Relaxed structures from a DFT study of the reaction Al(CH3)3(g) → Al(CH3)2* + CH3* (dissociative adsorption) at the two atoms of one dimer (bare As and bare As) on clean GaAs(001)-c(4×4)β

They can include metastable forms and reference structures, such as a clean host or a free molecule. Learned potentials proposed many of the starting structures, and made any amorphous part.

A slab (AlAs38C3Ga24H21), relaxed in r2SCAN+rVV10 with the first 28 atoms held:
87
Lattice="11.2954 0 0 0 11.2954 0 0 0 27.5" pbc="T T F"
H 0.589 0.589 6
H 6.237 0.589 6
H 2.235 2.235 6
H 7.882 2.235 6
H 5.058 5.058 6
H 10.706 5.058 6
H 0.589 6.237 6
H 6.237 6.237 6
H 2.235 7.882 6
H 7.882 7.882 6
H 5.058 10.706 6
H 10.706 10.706 6
As 1.412 1.412 6.994
As 7.06 1.412 6.994
As 4.236 4.236 6.994
As 9.883 4.236 6.994
As 1.412 7.06 6.994
As 7.06 7.06 6.994
As 4.236 9.883 6.994
As 9.883 9.883 6.994
Ga 2.824 0 8.406
Ga 8.472 0 8.406
Ga 0 2.824 8.406
Ga 5.648 2.824 8.406
Ga 2.824 5.648 8.406
Ga 8.472 5.648 8.406
Ga 0 8.472 8.406
Ga 5.648 8.472 8.406
As 9.879 1.427 9.819
As 4.22 1.472 9.82
As 1.474 4.219 9.819
As 7.089 4.203 9.814
As 4.203 7.09 9.815
As 9.892 7.111 9.816
As 1.428 9.878 9.819
As 7.109 9.893 9.818
Ga 0.044 0.043 11.248
Ga 5.683 0.058 11.184
Ga 8.545 2.872 11.25
Ga 5.612 5.612 11.18
Ga 0.06 5.686 11.178
Ga 8.621 8.622 11.25
Ga 2.894 2.892 11.311
Ga 2.873 8.546 11.25
As 7.104 7.106 12.403
As 10.015 4.239 12.589
As 4.232 10.016 12.6
As 1.457 1.457 12.656
As 7.105 1.453 12.655
As 1.457 7.102 12.652
As 4.271 4.27 12.8
As 9.983 9.982 12.805
Ga 8.518 5.706 13.746
Ga 5.704 8.517 13.75
Ga 2.854 0.071 14.132
Ga 0.068 2.864 14.118
Ga 8.629 0.267 14.175
Ga 5.602 2.669 14.17
Ga 2.671 5.601 14.172
Ga 0.27 8.625 14.17
As 7.181 4.397 15.282
As 9.836 7.037 15.283
As 4.402 7.175 15.288
As 7.04 9.829 15.284
As 4.189 1.391 15.714
As 10.036 1.557 15.708
As 1.391 4.186 15.709
As 1.552 10.021 15.722
As 6.189 6.177 16.731
As 7.993 7.986 16.666
As 8.917 3.473 16.805
As 10.759 5.296 16.802
As 3.482 8.913 16.811
As 5.302 10.759 16.801
H 9.826 10.731 18.071
H 8.139 11.242 18.206
C 8.938 10.688 18.71
H 10.774 7.713 19.124
Al 8.438 8.848 19.206
H 5.818 8.936 19.216
H 9.185 11.256 19.616
H 9.575 6.559 19.711
C 9.872 7.611 19.735
C 6.602 8.485 19.832
H 6.38 7.418 19.921
H 10.173 7.825 20.768
H 6.479 8.916 20.834

A slab (AlAs38C3Ga24H21), relaxed in r2SCAN+rVV10 with the first 28 atoms held:
87
Lattice="11.2954 0 0 0 11.2954 0 0 0 27.5" pbc="T T F"
H 0.589 0.589 6
H 6.237 0.589 6
H 2.235 2.235 6
H 7.882 2.235 6
H 5.058 5.058 6
H 10.706 5.058 6
H 0.589 6.237 6
H 6.237 6.237 6
H 2.235 7.882 6
H 7.882 7.882 6
H 5.058 10.706 6
H 10.706 10.706 6
As 1.412 1.412 6.994
As 7.06 1.412 6.994
As 4.236 4.236 6.994
As 9.883 4.236 6.994
As 1.412 7.06 6.994
As 7.06 7.06 6.994
As 4.236 9.883 6.994
As 9.883 9.883 6.994
Ga 2.824 0 8.406
Ga 8.472 0 8.406
Ga 0 2.824 8.406
Ga 5.648 2.824 8.406
Ga 2.824 5.648 8.406
Ga 8.472 5.648 8.406
Ga 0 8.472 8.406
Ga 5.648 8.472 8.406
As 9.879 1.427 9.819
As 4.22 1.473 9.819
As 1.474 4.219 9.82
As 7.089 4.203 9.814
As 4.203 7.089 9.815
As 9.892 7.111 9.816
As 1.428 9.879 9.819
As 7.108 9.894 9.817
Ga 0.044 0.043 11.249
Ga 5.683 0.06 11.184
Ga 8.545 2.873 11.25
Ga 5.612 5.611 11.181
Ga 0.061 5.687 11.179
Ga 8.621 8.622 11.248
Ga 2.894 2.892 11.311
Ga 2.874 8.546 11.251
As 7.105 7.106 12.401
As 10.015 4.241 12.59
As 4.233 10.017 12.599
As 1.459 1.456 12.657
As 7.102 1.457 12.654
As 1.458 7.103 12.653
As 4.27 4.268 12.802
As 9.982 9.981 12.804
Ga 8.516 5.707 13.748
Ga 5.706 8.517 13.747
Ga 2.856 0.07 14.135
Ga 0.072 2.867 14.115
Ga 8.627 0.268 14.168
Ga 5.601 2.669 14.177
Ga 2.672 5.601 14.173
Ga 0.268 8.624 14.17
As 7.179 4.403 15.289
As 9.834 7.039 15.28
As 4.407 7.175 15.288
As 7.041 9.834 15.278
As 4.19 1.386 15.722
As 10.037 1.557 15.698
As 1.39 4.188 15.711
As 1.548 10.021 15.72
As 6.195 6.191 16.74
As 8.006 8.006 16.667
As 8.918 3.469 16.801
As 10.752 5.295 16.799
As 3.475 8.906 16.806
As 5.299 10.742 16.803
H 8.959 11.161 17.815
H 11.155 8.521 18.198
C 8.554 10.862 18.788
H 7.521 11.213 18.845
C 10.63 8.274 19.127
Al 8.777 8.938 19.152
H 10.725 7.197 19.288
H 9.129 0.131 19.532
H 6.365 8.244 19.809
H 11.193 8.768 19.93
H 7.463 6.889 20.082
C 7.373 7.978 20.143
H 7.421 8.236 21.207
